Relaxed crystal structures

MoO3·H2O (Ama2), relaxed in r2SCAN+rVV10:
{"group": "Ama2", "cell": {"a": 5.343, "b": 10.752, "c": 5.254}, "sites": [["Mo", "4b", 0.25, 0.2193, 0.036], ["O", "8c", 0.5041, 0.2396, 0.255], ["O", "4b", 0.25, 0.0618, -0.0096], ["O", "4b", 0.25, 0.4339, 0.0272], ["H", "4b", 0.25, 0.4877, 0.1767], ["H", "4b", 0.25, 0.4828, 0.8729]]}

MoO3·H2O (C2), relaxed in r2SCAN+rVV10:
{"group": "C2", "cell": {"a": 10.869, "b": 5.111, "c": 5.241, "beta": 90.54}, "sites": [["Mo", "4c", 0.2195, 0.04, 0.2405], ["O", "4c", 0.2445, 0.315, 0.4452], ["O", "4c", 0.24, 0.2084, 0.9381], ["O", "4c", 0.063, 1.0037, 0.25], ["O", "4c", 0.432, 0.0271, 0.2487], ["H", "4c", 0.4858, 0.1795, 0.2547], ["H", "4c", 0.4801, 0.8676, 0.2499]]}

MoO3·H2O (C2), relaxed in PBEsol:
{"group": "C2", "cell": {"a": 11.08, "b": 5.128, "c": 5.286, "beta": 90.82}, "sites": [["Mo", "4c", 0.221, 0.034, 0.2417], ["O", "4c", 0.2372, 0.3044, 0.4541], ["O", "4c", 0.2329, 0.2143, 0.9471], ["O", "4c", 0.0685, -0.0269, 0.2513], ["O", "4c", 0.4271, 0.0456, 0.2475], ["H", "4c", 0.4804, 0.2025, 0.2529], ["H", "4c", 0.476, 0.8876, 0.2484]]}

NbWO5(OH) (P1), relaxed in r2SCAN+rVV10:
{"group": "P1", "cell": {"a": 5.394, "b": 5.445, "c": 5.415, "alpha": 56.35, "beta": 57.97, "gamma": 56.59}, "sites": [["Nb", "1a", 0.975, 0.99, 0.99], ["W", "1a", 0.4801, 0.4918, 0.5024], ["O", "1a", 0.7193, 0.0718, 0.4079], ["O", "1a", 0.2294, 0.7968, 0.6689], ["O", "1a", 0.3295, 0.6774, 0.1817], ["O", "1a", 0.6195, 0.19, 0.8671], ["O", "1a", 0.1141, 0.3121, 0.7754], ["O", "1a", 0.8189, 0.5921, 0.2797], ["H", "1a", 0.7424, -0.1168, 0.5956]]}

MoO3·H2O (P21), relaxed in r2SCAN+rVV10:
{"group": "P2_1", "cell": {"a": 5.798, "b": 5.052, "c": 5.234, "beta": 114.53}, "sites": [["Mo", "2a", 0.9293, 0.032, 0.2129], ["O", "2a", 0.9301, 0.3072, 0.4296], ["O", "2a", 0.9348, 0.2123, 0.9189], ["O", "2a", 0.6246, 0.9206, 0.0896], ["O", "2a", 0.3682, 0.1135, 0.3933], ["H", "2a", 0.457, 0.0057, 0.5593], ["H", "2a", 0.4351, 0.0495, 0.2605]]}

MgTiO2(OH)2 (Pm), relaxed in r2SCAN:
{"group": "Pm", "cell": {"a": 5.008, "b": 3.022, "c": 4.485, "beta": 92}, "sites": [["Ti", "1a", 0.212, 0, 0.005], ["Mg", "1b", 0.7546, 0.5, 0.5009], ["O", "1a", 0.5918, 0, 0.2302], ["O", "1a", 0.9291, 0, 0.751], ["O", "1b", 0.3956, 0.5, 0.7471], ["O", "1b", 0.1096, 0.5, 0.2354], ["H", "1a", 0.704, 0, 0.0556], ["H", "1b", 0.2842, 0.5, 0.5597]]}

AlTiO3(OH) (Pm), relaxed in r2SCAN:
{"group": "Pm", "cell": {"a": 4.773, "b": 2.888, "c": 4.38, "beta": 87.28}, "sites": [["Ti", "1a", 0.225, 0, 0.988], ["Al", "1b", 0.7573, 0.5, 0.5237], ["O", "1a", 0.6002, 0, 0.2854], ["O", "1a", 0.9131, 0, 0.7396], ["O", "1b", 0.4328, 0.5, 0.7859], ["O", "1b", 0.0722, 0.5, 0.2355], ["H", "1a", 0.7137, 0, 0.092]]}

FeAlO2(OH)2 (Pm), relaxed in r2SCAN+rVV10:
{"group": "Pm", "cell": {"a": 4.842, "b": 2.912, "c": 4.333, "beta": 89.79}, "sites": [["Fe", "1a", 0.226, 0, 0], ["Al", "1b", 0.7696, 0.5, 0.4992], ["O", "1a", 0.615, 0, 0.2388], ["O", "1a", 0.9021, 0, 0.7283], ["O", "1b", 0.4215, 0.5, 0.7159], ["O", "1b", 0.092, 0.5, 0.2459], ["H", "1a", 0.7236, 0, 0.0401], ["H", "1b", 0.2921, 0.5, 0.5355]]}
